Relaxed structures: Li2MnSnSe4

In Li2MnSnSe4, one Mn atom in 4 was replaced by Cr, Ag or Sb. All runs used one cell of 32 atoms, in which the atoms and the lattice relaxed.

Cr substituting for Mn in Li2MnSnSe4 (I-4), 1 in 4, spin-polarized, relaxed in r2SCAN:
{"group": "I-4", "cell": {"a": 8.523, "c": 22.462}, "sites": [["Cr", "2a", 0, 0, 0], ["Li", "4e", 0, 0, 0.2507], ["Li", "4f", 0, 0.5, 0.0028], ["Li", "8g", 0.2465, 0.2475, 0.8761], ["Mn", "2b", 0, 0, 0.5], ["Mn", "2c", 0, 0.5, 0.25], ["Mn", "2d", 0, 0.5, 0.75], ["Se", "8g", 0.0019, 0.7521, 0.4386], ["Se", "8g", 0.002, 0.2523, 0.6882], ["Se", "8g", 0.0053, 0.7476, 0.9426], ["Se", "8g", 0.0061, 0.2501, 0.1885], ["Sn", "8g", 0.248, 0.2508, 0.6237]]}

Cr substituting for Mn in Li2MnSnSe4 (I-4), 1 in 4, spin-polarized, relaxed in PBEsol:
{"group": "I-4", "cell": {"a": 8.464, "c": 22.077}, "sites": [["Cr", "2a", 0, 0, 0], ["Li", "4e", 0, 0, 0.2511], ["Li", "4f", 0, 0.5, 0.0034], ["Li", "8g", 0.2458, 0.7539, 0.1241], ["Mn", "2b", 0, 0, 0.5], ["Mn", "2c", 0, 0.5, 0.25], ["Mn", "2d", 0, 0.5, 0.75], ["Se", "8g", 0.0013, 0.2454, 0.4399], ["Se", "8g", 0.0014, 0.7448, 0.6892], ["Se", "8g", 0.0026, 0.7508, 0.9445], ["Se", "8g", 0.0046, 0.2526, 0.1899], ["Sn", "8g", 0.2473, 0.2504, 0.6236]]}

Ag substituting for Mn in Li2MnSnSe4 (I-4), 1 in 4, spin-polarized, relaxed in r2SCAN:
{"group": "I-4", "cell": {"a": 8.334, "c": 23.526}, "sites": [["Ag", "2a", 0, 0, 0], ["Li", "4e", 0, 0, 0.248], ["Li", "4f", 0, 0.5, 0.0022], ["Li", "8g", 0.2476, 0.2511, 0.3738], ["Mn", "2b", 0, 0, 0.5], ["Mn", "2c", 0, 0.5, 0.25], ["Mn", "2d", 0, 0.5, 0.75], ["Se", "8g", 0.0008, 0.7513, 0.6904], ["Se", "8g", 0.0012, 0.2571, 0.9357], ["Se", "8g", 0.0035, 0.7526, 0.4376], ["Se", "8g", 0.0048, 0.2521, 0.1882], ["Sn", "8g", 0.2451, 0.2519, 0.6256]]}

Ag substituting for Mn in Li2MnSnSe4 (I-4), 1 in 4, spin-polarized, relaxed in PBEsol:
{"group": "I-4", "cell": {"a": 8.255, "c": 23.26}, "sites": [["Ag", "2a", 0, 0, 0], ["Li", "4e", 0, 0, 0.247], ["Li", "4f", 0, 0.5, 0.0011], ["Li", "8g", 0.2484, 0.7489, 0.1265], ["Mn", "2b", 0, 0, 0.5], ["Mn", "2c", 0, 0.5, 0.25], ["Mn", "2d", 0, 0.5, 0.75], ["Se", "8g", 0.0006, 0.757, 0.4386], ["Se", "8g", 0.0042, 0.7488, 0.6922], ["Se", "8g", 0.0046, 0.2566, 0.1891], ["Se", "8g", 0.0047, 0.2566, 0.9366], ["Sn", "8g", 0.2424, 0.2541, 0.6251]]}

Sb substituting for Mn in Li2MnSnSe4 (I-4), 1 in 4, spin-polarized, relaxed in r2SCAN:
{"group": "I-4", "cell": {"a": 8.429, "c": 23.669}, "sites": [["Li", "4e", 0, 0, 0.2455], ["Li", "4f", 0, 0.5, 0.003], ["Li", "8g", 0.2426, 0.2522, 0.3718], ["Mn", "2b", 0, 0, 0.5], ["Mn", "2c", 0, 0.5, 0.25], ["Mn", "2d", 0, 0.5, 0.75], ["Sb", "2a", 0, 0, 0], ["Se", "8g", 0.0008, 0.7326, 0.9316], ["Se", "8g", 0.0011, 0.246, 0.4379], ["Se", "8g", 0.0064, 0.2552, 0.188], ["Se", "8g", 0.0072, 0.7533, 0.6927], ["Sn", "8g", 0.2388, 0.2406, 0.6288]]}

Sb substituting for Mn in Li2MnSnSe4 (I-4), 1 in 4, spin-polarized, relaxed in PBEsol:
{"group": "I-4", "cell": {"a": 8.352, "c": 23.362}, "sites": [["Li", "4e", 0, 0, 0.2456], ["Li", "4f", 0, 0.5, 0.0042], ["Li", "8g", 0.2423, 0.2519, 0.3715], ["Mn", "2b", 0, 0, 0.5], ["Mn", "2c", 0, 0.5, 0.25], ["Mn", "2d", 0, 0.5, 0.75], ["Sb", "2a", 0, 0, 0], ["Se", "8g", 0.0019, 0.2705, 0.9322], ["Se", "8g", 0.0038, 0.2426, 0.439], ["Se", "8g", 0.0042, 0.2576, 0.1894], ["Se", "8g", 0.0093, 0.75, 0.6941], ["Sn", "8g", 0.2385, 0.2401, 0.629]]}
